Relaxed point defects in LiNbO3 (R-3)

Each is one defect in a periodic cell, named by the atoms that it adds and removes. Nearby atoms may have rearranged, and its site needn't be the most stable one. Unless it was free, the lattice is the bulk crystal's, which may come from another functional.

Ne in place of one Li atom (Li15Nb16NeO48, charge -1), loosely relaxed in HSE06:
80
Lattice="-5.209 -9.0223 0 -10.4181 0 0 -5.209 -3.0074 -9.4789" pbc="T T T"
Nb -15.625 -9.023 -9.178
Nb -10.431 -9.003 -9.174
Nb -12.994 -4.504 -9.173
Nb -7.822 -4.541 -9.175
O -14.636 -10.409 -8.384
O -9.24 -10.172 -8.36
O -17.319 -9.186 -8.385
O -12.12 -9.238 -8.358
O -14.923 -7.472 -8.382
O -9.736 -7.404 -8.408
O -11.961 -5.911 -8.408
O -6.775 -5.884 -8.36
O -14.604 -4.954 -8.358
O -9.555 -4.73 -8.405
O -12.354 -2.924 -8.361
O -7.408 -2.919 -8.358
Ne -5.21 -3.007 -7.634
Li -13.02 -7.514 -7.452
Li -7.817 -7.529 -7.451
Li -10.399 -3.009 -7.45
Li -12.967 -10.558 -6.801
Li -18.275 -10.549 -6.803
Li -15.61 -5.966 -6.796
Li -10.413 -6.014 -6.807
O -16.293 -10.613 -5.856
O -13.91 -8.809 -5.858
O -16.662 -7.648 -5.856
O -8.724 -8.833 -5.834
O -11.454 -7.626 -5.837
O -13.698 -6.069 -5.832
O -8.494 -6.111 -5.836
O -11.292 -4.308 -5.837
O -8.819 -3.145 -5.834
O -11.19 -10.576 -5.737
O -6.076 -4.408 -5.741
O -13.978 -3.061 -5.742
Nb -15.623 -9.024 -5.084
Nb -10.435 -9.016 -5.038
Nb -13.008 -4.49 -5.037
Nb -7.801 -4.533 -5.038
Nb -13.028 -7.502 -4.411
Nb -7.818 -7.541 -4.411
Nb -10.391 -3.01 -4.411
Nb -5.203 -3.012 -4.417
O -12.011 -8.87 -3.594
O -6.777 -8.922 -3.637
O -14.746 -7.713 -3.639
O -9.527 -7.718 -3.609
O -7.142 -5.974 -3.596
O -12.334 -5.929 -3.612
O -9.382 -4.4 -3.611
O -4.163 -4.376 -3.596
O -12.086 -3.204 -3.595
O -6.911 -3.228 -3.599
O -9.715 -1.416 -3.64
O -4.542 -1.421 -3.601
Li -10.416 -6.016 -2.688
Li -5.191 -6.008 -2.709
Li -7.81 -1.518 -2.706
Li -2.615 -1.498 -2.709
Li -13.012 -4.514 -2.051
Li -7.818 -4.515 -2.051
Li -15.628 -9.018 -2.04
Li -10.415 -9.013 -2.049
O -8.479 -9.111 -1.192
O -14.066 -6.14 -1.195
O -8.702 -2.79 -1.191
O -13.742 -9.087 -1.074
O -6.092 -7.36 -1.073
O -11.325 -7.312 -1.13
O -8.835 -6.149 -1.125
O -11.082 -4.578 -1.127
O -5.895 -4.598 -1.14
O -3.487 -2.807 -1.143
O -11.414 -1.595 -1.075
O -6.24 -1.613 -1.14
Nb -5.207 -3.006 -0.358
Nb -7.836 -7.557 -0.333
Nb -13.043 -7.475 -0.335
Nb -10.373 -3.003 -0.332
